Relaxed structures: Fm-3m SrCl2(111) on P3121 GeO2(10-10)

4 cells of SrCl2(111) on 3 of GeO2(10-10), with [10-1] along [1-210]; the film is strained by +0.1% and −0.6% in the plane and +0.5% along its normal. The learned potential PET-MAD placed the film on the substrate, for up to three pairs of terminations. DFT then relaxed up to 6 Å on each side of the interface, with the rest of the substrate held and the rest of the film rigid, and the same atoms of each slab alone.

The interface (40 Cl, 45 Ge, 90 O and 20 Sr atoms), relaxed in r2SCAN+rVV10:
195
Lattice="4.9275 0 0 0 16.9522 0 0 0 53.76" pbc="T T F"
O 3.441 0.476 7.032
O 3.991 3.279 6.998
O 3.441 6.126 7.032
O 3.991 8.929 6.998
O 3.441 11.777 7.032
O 3.991 14.58 6.998
Ge 4.143 1.817 7.934
Ge 3.369 4.616 7.92
Ge 4.143 7.468 7.934
Ge 3.369 10.267 7.92
Ge 4.143 13.119 7.934
Ge 3.369 15.918 7.92
O 0.864 1.375 8.283
O 0.864 7.026 8.283
O 0.864 12.677 8.283
O 1.721 4.321 8.412
O 1.721 9.972 8.412
O 1.721 15.623 8.412
Ge 0.915 5.577 9.298
Ge 0.915 11.227 9.298
Ge 0.915 16.878 9.298
O 3.461 2.227 9.473
O 4.221 4.967 9.454
O 3.461 7.878 9.473
O 4.221 10.618 9.454
O 3.461 13.529 9.473
O 4.221 16.269 9.454
O 1.617 0.401 10.804
O 1.617 6.052 10.804
O 1.617 11.703 10.804
Ge 2.655 1.804 10.955
Ge 2.655 7.455 10.955
Ge 2.655 13.106 10.955
O 1.708 3.222 11.302
O 1.708 8.873 11.302
O 1.708 14.523 11.302
O 3.76 1.395 12.257
O 3.76 7.046 12.257
O 3.76 12.697 12.257
O 4.369 4.255 12.609
O 4.369 9.906 12.609
O 4.369 15.557 12.609
Ge 1.1 3.767 12.843
Ge 1.1 9.418 12.843
Ge 1.1 15.069 12.843
Ge 3.564 0 13.3
Ge 3.564 5.651 13.3
Ge 3.564 11.302 13.3
O 1.905 5.162 13.534
O 1.905 10.813 13.534
O 1.905 16.464 13.534
O 1.296 2.372 13.886
O 1.296 8.023 13.886
O 1.296 13.673 13.886
O 4.19 0.488 14.854
O 4.19 6.139 14.854
O 4.19 11.79 14.854
Ge 0.264 1.884 15.205
Ge 0.264 7.534 15.205
Ge 0.264 13.185 15.205
O 4.19 3.279 15.557
O 4.19 8.93 15.557
O 4.19 14.58 15.557
O 1.296 1.395 16.525
O 1.296 7.046 16.525
O 1.296 12.697 16.525
O 1.905 4.255 16.876
O 1.905 9.906 16.876
O 1.905 15.557 16.876
Ge 3.564 3.767 17.111
Ge 3.564 9.418 17.111
Ge 3.564 15.069 17.111
Ge 1.1 0 17.567
Ge 1.1 5.651 17.567
Ge 1.1 11.302 17.567
O 4.369 5.162 17.802
O 4.369 10.813 17.802
O 4.369 16.464 17.802
O 3.76 2.372 18.153
O 3.76 8.023 18.153
O 3.76 13.673 18.153
O 1.726 0.488 19.121
O 1.726 6.139 19.121
O 1.726 11.79 19.121
Ge 2.727 1.884 19.473
Ge 2.727 7.534 19.473
Ge 2.727 13.185 19.473
O 1.726 3.279 19.824
O 1.726 8.93 19.824
O 1.726 14.58 19.824
O 3.76 1.395 20.792
O 3.76 7.046 20.792
O 3.76 12.697 20.792
O 4.369 4.255 21.144
O 4.369 9.906 21.144
O 4.369 15.557 21.144
Ge 1.1 3.767 21.378
Ge 1.1 9.418 21.378
Ge 1.1 15.069 21.378
Ge 3.535 5.637 21.803
Ge 3.562 16.947 21.817
Ge 3.612 11.34 21.875
O 1.873 5.179 22.04
O 1.969 10.766 22.107
O 1.908 16.466 22.057
O 1.33 2.34 22.32
O 1.384 13.615 22.326
O 1.165 8.083 22.536
O 4.292 0.385 23.34
O 4.076 6.096 23.379
O 4.264 11.952 23.385
Ge 0.441 1.7 23.662
Ge 0.15 7.458 23.815
Ge 0.587 13.134 23.809
O 4.361 3.018 24.233
O 4.087 8.696 24.525
O 0.31 14.69 24.529
O 1.753 1.208 24.649
O 1.681 12.257 24.897
O 1.153 6.674 25.012
O 1.937 3.949 25.318
O 3.296 15.98 25.64
Ge 3.476 3.225 25.711
Ge 0.991 5.242 25.975
Ge 2.32 0.367 26.064
O 1.964 9.589 26.126
Ge 1.157 11.144 26.101
Ge 3.725 9.244 26.169
O 4.372 10.908 26.165
Ge 4.796 15.227 26.176
O 4.375 4.569 26.509
O 3.289 1.768 26.697
O 0.88 16.632 26.831
O 4.739 13.9 27.213
Cl 2.03 6.189 27.633
O 4.219 8.409 27.559
Cl 1.537 11.727 28.202
Cl 1.088 3.098 28.652
Cl 3.378 16.182 28.765
Sr 0.992 8.814 29.224
Sr 3.798 13.346 29.307
Sr 0.921 0.359 29.604
Sr 3.562 4.433 29.6
Cl 3.625 10.281 30.306
Cl 1.194 14.434 30.53
Cl 0.902 6.143 30.554
Cl 3.487 1.831 30.685
Cl 1.109 8.93 32.447
Cl 3.495 4.683 32.537
Cl 3.578 13.107 32.5
Cl 1.054 0.386 32.572
Sr 3.539 1.831 33.552
Sr 1.075 6.069 33.552
Sr 3.539 10.307 33.552
Sr 1.075 14.546 33.552
Cl 1.074 3.238 34.568
Cl 3.538 7.476 34.568
Cl 1.074 11.714 34.568
Cl 3.538 15.952 34.568
Cl 3.54 1.836 36.574
Cl 1.076 6.074 36.574
Cl 3.54 10.312 36.574
Cl 1.076 14.55 36.574
Sr 1.075 3.244 37.59
Sr 3.539 7.482 37.59
Sr 1.075 11.72 37.59
Sr 3.539 15.958 37.59
Cl 1.074 0.413 38.606
Cl 3.538 4.651 38.606
Cl 1.074 8.889 38.606
Cl 3.538 13.127 38.606
Cl 1.076 3.249 40.612
Cl 3.54 7.487 40.612
Cl 1.076 11.725 40.612
Cl 3.54 15.963 40.612
Sr 1.075 0.419 41.628
Sr 3.539 4.657 41.628
Sr 1.075 8.895 41.628
Sr 3.539 13.133 41.628
Cl 3.536 1.829 42.635
Cl 1.073 6.067 42.635
Cl 3.536 10.305 42.635
Cl 1.073 14.543 42.635
Cl 1.077 0.431 44.632
Cl 3.541 4.669 44.632
Cl 1.077 8.907 44.632
Cl 3.541 13.145 44.632
Sr 3.538 1.838 45.637
Sr 1.074 6.077 45.637
Sr 3.538 10.315 45.637
Sr 1.074 14.553 45.637
Cl 1.079 3.256 46.748
Cl 3.543 7.494 46.748
Cl 1.079 11.732 46.748
Cl 3.543 15.97 46.748

The slab of P3121 GeO2(10-10) alone (45 Ge and 90 O atoms), relaxed in r2SCAN+rVV10:
135
Lattice="4.9275 0 0 0 16.9522 0 0 0 33.6" pbc="T T F"
O 3.991 3.279 6.649
O 3.991 8.929 6.649
O 3.991 14.58 6.649
O 3.441 0.476 6.684
O 3.441 6.126 6.684
O 3.441 11.777 6.684
Ge 4.143 1.817 7.586
Ge 3.369 4.616 7.572
Ge 4.143 7.468 7.586
Ge 3.369 10.267 7.572
Ge 4.143 13.119 7.586
Ge 3.369 15.918 7.572
O 0.864 1.375 7.935
O 0.864 7.026 7.935
O 0.864 12.677 7.935
O 1.721 4.321 8.064
O 1.721 9.972 8.064
O 1.721 15.623 8.064
Ge 0.915 5.577 8.95
Ge 0.915 11.227 8.95
Ge 0.915 16.878 8.95
O 3.461 2.227 9.125
O 4.221 4.967 9.105
O 3.461 7.878 9.125
O 4.221 10.618 9.105
O 3.461 13.529 9.125
O 4.221 16.269 9.105
O 1.617 0.401 10.456
O 1.617 6.052 10.456
O 1.617 11.703 10.456
Ge 2.655 1.804 10.607
Ge 2.655 7.455 10.607
Ge 2.655 13.106 10.607
O 1.708 3.222 10.954
O 1.708 8.873 10.954
O 1.708 14.523 10.954
O 3.76 1.395 11.909
O 3.76 7.046 11.909
O 3.76 12.697 11.909
O 4.369 4.255 12.261
O 4.369 9.906 12.261
O 4.369 15.557 12.261
Ge 1.1 3.767 12.495
Ge 1.1 9.418 12.495
Ge 1.1 15.069 12.495
Ge 3.564 0 12.952
Ge 3.564 5.651 12.952
Ge 3.564 11.302 12.952
O 1.905 5.162 13.186
O 1.905 10.813 13.186
O 1.905 16.464 13.186
O 1.296 2.372 13.538
O 1.296 8.023 13.538
O 1.296 13.673 13.538
O 4.19 0.488 14.505
O 4.19 6.139 14.505
O 4.19 11.79 14.505
Ge 0.264 1.884 14.857
Ge 0.264 7.534 14.857
Ge 0.264 13.185 14.857
O 4.19 3.279 15.209
O 4.19 8.93 15.209
O 4.19 14.58 15.209
O 1.296 1.395 16.177
O 1.296 7.046 16.177
O 1.296 12.697 16.177
O 1.905 4.255 16.528
O 1.905 9.906 16.528
O 1.905 15.557 16.528
Ge 3.564 3.767 16.762
Ge 3.564 9.418 16.762
Ge 3.564 15.069 16.762
Ge 1.1 0 17.219
Ge 1.1 5.651 17.219
Ge 1.1 11.302 17.219
O 4.369 5.162 17.453
O 4.369 10.813 17.453
O 4.369 16.464 17.453
O 3.76 2.372 17.805
O 3.76 8.023 17.805
O 3.76 13.673 17.805
O 1.726 0.488 18.773
O 1.726 6.139 18.773
O 1.726 11.79 18.773
Ge 2.727 1.884 19.125
Ge 2.727 7.534 19.125
Ge 2.727 13.185 19.125
O 1.726 3.279 19.476
O 1.726 8.93 19.476
O 1.726 14.58 19.476
O 3.76 1.395 20.444
O 3.76 7.046 20.444
O 3.76 12.697 20.444
O 4.369 4.255 20.796
O 4.369 9.906 20.796
O 4.369 15.557 20.796
Ge 1.1 3.767 21.03
Ge 1.1 9.418 21.03
Ge 1.1 15.069 21.03
Ge 3.575 5.647 21.475
Ge 3.572 11.307 21.526
Ge 3.549 16.938 21.458
O 1.929 5.135 21.749
O 1.898 10.835 21.683
O 1.894 16.478 21.688
O 1.187 2.305 21.914
O 1.267 8.034 22.113
O 1.294 13.741 22.155
O 4.229 0.357 23.022
O 4.019 12.063 23.038
O 4.324 6.036 23.054
Ge 0.281 1.762 23.28
Ge 0.183 7.936 23.519
Ge 0.249 13.28 23.474
O 4.048 3.006 23.743
O 4.032 9.163 23.7
O 1.725 1.279 24.124
O 4.498 14.791 24.127
O 1.481 4.074 24.471
Ge 0.251 5.328 24.574
O 0.931 6.913 24.797
O 1.118 12.585 24.828
Ge 2.978 3.4 25.101
Ge 1.985 0.628 25.721
O 3.943 4.766 25.689
Ge 4.502 15.552 25.715
O 2.838 16.083 25.925
O 0.352 0.137 26.128
O 2.739 2.133 26.324
O 3.572 12.203 26.336
Ge 0.32 12.686 26.389
Ge 2.67 10.811 26.867
O 0.169 14.376 26.872
O 3.035 9.243 27.026
O 1.2 11.613 27.435

The strained slab of Fm-3m SrCl2(111) alone (40 Cl and 20 Sr atoms), relaxed in r2SCAN+rVV10:
60
Lattice="4.9275 0 0 0 16.9522 0 0 0 32" pbc="T T F"
Cl 1.09 3.232 6.843
Cl 3.553 7.47 6.843
Cl 1.09 11.708 6.843
Cl 3.553 15.946 6.843
Sr 1.088 0.407 7.952
Sr 3.552 4.645 7.952
Sr 1.088 8.883 7.952
Sr 3.552 13.122 7.952
Cl 3.553 1.817 8.958
Cl 1.089 6.056 8.958
Cl 3.553 10.294 8.958
Cl 1.089 14.532 8.958
Cl 1.092 0.419 10.955
Cl 3.555 4.657 10.955
Cl 1.092 8.896 10.955
Cl 3.555 13.133 10.955
Sr 3.555 1.831 11.961
Sr 1.091 6.069 11.961
Sr 3.555 10.307 11.961
Sr 1.091 14.545 11.961
Cl 1.09 3.238 12.977
Cl 3.554 7.476 12.977
Cl 1.09 11.714 12.977
Cl 3.554 15.952 12.977
Cl 3.556 1.836 14.983
Cl 1.093 6.074 14.983
Cl 3.556 10.312 14.983
Cl 1.093 14.55 14.983
Sr 1.091 3.244 15.999
Sr 3.555 7.482 15.999
Sr 1.091 11.72 15.999
Sr 3.555 15.958 15.999
Cl 1.09 0.412 17.015
Cl 3.554 4.65 17.015
Cl 1.09 8.888 17.015
Cl 3.554 13.127 17.015
Cl 1.093 3.248 19.021
Cl 3.556 7.486 19.021
Cl 1.093 11.725 19.021
Cl 3.556 15.963 19.021
Sr 1.091 0.418 20.037
Sr 3.555 4.656 20.037
Sr 1.091 8.894 20.037
Sr 3.555 13.132 20.037
Cl 3.553 1.828 21.044
Cl 1.089 6.066 21.044
Cl 3.553 10.304 21.044
Cl 1.089 14.542 21.044
Cl 1.093 0.431 23.041
Cl 3.557 4.669 23.041
Cl 1.093 8.907 23.041
Cl 3.557 13.145 23.041
Sr 3.555 1.838 24.046
Sr 1.091 6.076 24.046
Sr 3.555 10.314 24.046
Sr 1.091 14.552 24.046
Cl 1.095 3.255 25.157
Cl 3.559 7.493 25.157
Cl 1.095 11.731 25.157
Cl 3.559 15.969 25.157

The interface (40 Cl, 45 Ge, 90 O and 20 Sr atoms), relaxed in r2SCAN+rVV10:
195
Lattice="4.9275 0 0 0 16.9522 0 0 0 53.76" pbc="T T F"
O 1.282 1.756 6.64
O 1.282 7.407 6.64
O 1.282 13.057 6.64
O 1.879 4.441 7.044
O 1.879 10.092 7.044
O 1.879 15.743 7.044
Ge 1.12 0.377 7.521
Ge 1.12 6.028 7.521
Ge 1.12 11.679 7.521
Ge 3.36 4.082 7.781
Ge 3.36 9.733 7.781
Ge 3.36 15.383 7.781
O 4.401 5.41 7.894
O 4.401 11.061 7.894
O 4.401 16.711 7.894
O 3.791 2.586 8.474
O 3.791 8.236 8.474
O 3.791 13.887 8.474
O 1.827 0.457 9.197
O 1.827 6.108 9.197
O 1.827 11.758 9.197
Ge 2.71 1.862 9.691
Ge 2.71 7.513 9.691
Ge 2.71 13.163 9.691
O 1.727 3.269 10.056
O 1.727 8.92 10.056
O 1.727 14.571 10.056
O 3.753 1.383 11.002
O 3.753 7.033 11.002
O 3.753 12.684 11.002
O 4.374 4.265 11.359
O 4.374 9.915 11.359
O 4.374 15.566 11.359
Ge 1.099 3.767 11.607
Ge 1.099 9.418 11.607
Ge 1.099 15.068 11.607
Ge 3.564 0 12.057
Ge 3.564 5.651 12.057
Ge 3.564 11.302 12.057
O 1.905 5.162 12.291
O 1.905 10.813 12.291
O 1.905 16.464 12.291
O 1.296 2.372 12.643
O 1.296 8.023 12.643
O 1.296 13.673 12.643
O 4.19 0.488 13.611
O 4.19 6.139 13.611
O 4.19 11.79 13.611
Ge 0.264 1.884 13.962
Ge 0.264 7.534 13.962
Ge 0.264 13.185 13.962
O 4.19 3.279 14.314
O 4.19 8.93 14.314
O 4.19 14.58 14.314
O 1.296 1.395 15.282
O 1.296 7.046 15.282
O 1.296 12.697 15.282
O 1.905 4.255 15.633
O 1.905 9.906 15.633
O 1.905 15.557 15.633
Ge 3.564 3.767 15.868
Ge 3.564 9.418 15.868
Ge 3.564 15.069 15.868
Ge 1.1 0 16.324
Ge 1.1 5.651 16.324
Ge 1.1 11.302 16.324
O 4.369 5.162 16.559
O 4.369 10.813 16.559
O 4.369 16.464 16.559
O 3.76 2.372 16.91
O 3.76 8.023 16.91
O 3.76 13.673 16.91
O 1.726 0.488 17.878
O 1.726 6.139 17.878
O 1.726 11.79 17.878
Ge 2.727 1.884 18.23
Ge 2.727 7.534 18.23
Ge 2.727 13.185 18.23
O 1.726 3.279 18.581
O 1.726 8.93 18.581
O 1.726 14.58 18.581
O 3.76 1.395 19.549
O 3.76 7.046 19.549
O 3.76 12.697 19.549
O 4.369 4.255 19.901
O 4.369 9.906 19.901
O 4.369 15.557 19.901
Ge 1.1 3.767 20.135
Ge 1.1 9.418 20.135
Ge 1.1 15.069 20.135
Ge 3.564 0 20.592
Ge 3.564 5.651 20.592
Ge 3.564 11.302 20.592
O 1.905 5.162 20.826
O 1.905 10.813 20.826
O 1.905 16.464 20.826
O 1.296 2.372 21.178
O 1.296 8.023 21.178
O 1.296 13.673 21.178
O 4.191 0.504 22.134
O 4.222 6.106 22.139
O 4.207 11.771 22.142
Ge 0.282 1.875 22.509
Ge 0.333 7.461 22.521
Ge 0.264 13.177 22.483
O 4.171 14.564 22.803
O 4.282 8.845 22.932
O 4.224 3.218 23.053
O 1.407 1.344 23.727
O 1.361 6.928 23.834
O 1.338 12.73 23.776
O 2.001 9.936 24.047
O 1.904 15.489 24.242
Ge 3.634 9.451 24.42
Ge 3.592 15.078 24.36
Ge 3.672 3.687 24.644
O 1.988 4.152 24.571
Ge 1.135 0.003 24.805
Ge 1.218 11.311 24.785
O 4.374 16.532 24.934
Ge 1.185 5.645 25.022
O 4.491 10.842 25.042
O 4.452 5.145 25.21
O 3.888 13.736 25.435
O 3.6 8.184 25.618
O 3.915 2.325 25.73
O 2.019 11.711 26.272
O 1.682 0.514 26.36
O 1.738 6.29 26.551
Ge 2.376 7.913 26.849
Ge 2.923 13.115 26.758
Ge 2.91 1.594 26.972
O 1.358 9.106 27.442
O 2.212 14.178 27.845
Cl 4.571 12.205 28.016
Cl 4.087 16.924 28.024
O 2.328 2.522 28.242
Cl 3.712 7.454 28.573
Cl 0.108 4.218 28.773
Sr 0.597 9.68 29.604
Sr 0.748 1.56 29.83
Sr 2.593 4.998 29.752
Sr 3.252 14.129 29.915
Cl 2.954 11.159 30.702
Cl 0.795 15.528 30.747
Cl 0.921 7.104 30.92
Cl 3.17 2.428 31.081
Cl 3.188 5.454 32.797
Cl 0.622 9.844 32.862
Cl 3.179 14.002 32.871
Cl 0.69 1.255 32.955
Sr 3.152 2.699 33.907
Sr 0.688 6.937 33.907
Sr 3.152 11.175 33.907
Sr 0.688 15.413 33.907
Cl 0.687 4.106 34.923
Cl 3.151 8.344 34.923
Cl 0.687 12.582 34.923
Cl 3.151 16.82 34.923
Cl 3.153 2.704 36.929
Cl 0.689 6.941 36.929
Cl 3.153 11.18 36.929
Cl 0.689 15.418 36.929
Sr 0.688 4.111 37.945
Sr 3.152 8.349 37.945
Sr 0.688 12.587 37.945
Sr 3.152 16.825 37.945
Cl 0.687 1.28 38.962
Cl 3.151 5.518 38.962
Cl 0.687 9.756 38.962
Cl 3.151 13.994 38.962
Cl 0.689 4.116 40.967
Cl 3.153 8.354 40.967
Cl 0.689 12.592 40.967
Cl 3.153 16.83 40.967
Sr 0.688 1.286 41.983
Sr 3.152 5.524 41.983
Sr 0.688 9.762 41.983
Sr 3.152 14 41.983
Cl 3.15 2.696 42.99
Cl 0.686 6.934 42.99
Cl 3.15 11.172 42.99
Cl 0.686 15.41 42.99
Cl 0.69 1.298 44.987
Cl 3.154 5.537 44.987
Cl 0.69 9.774 44.987
Cl 3.154 14.013 44.987
Sr 3.151 2.706 45.992
Sr 0.688 6.944 45.992
Sr 3.151 11.182 45.992
Sr 0.688 15.42 45.992
Cl 0.692 4.123 47.103
Cl 3.156 8.361 47.103
Cl 0.692 12.599 47.103
Cl 3.156 16.837 47.103
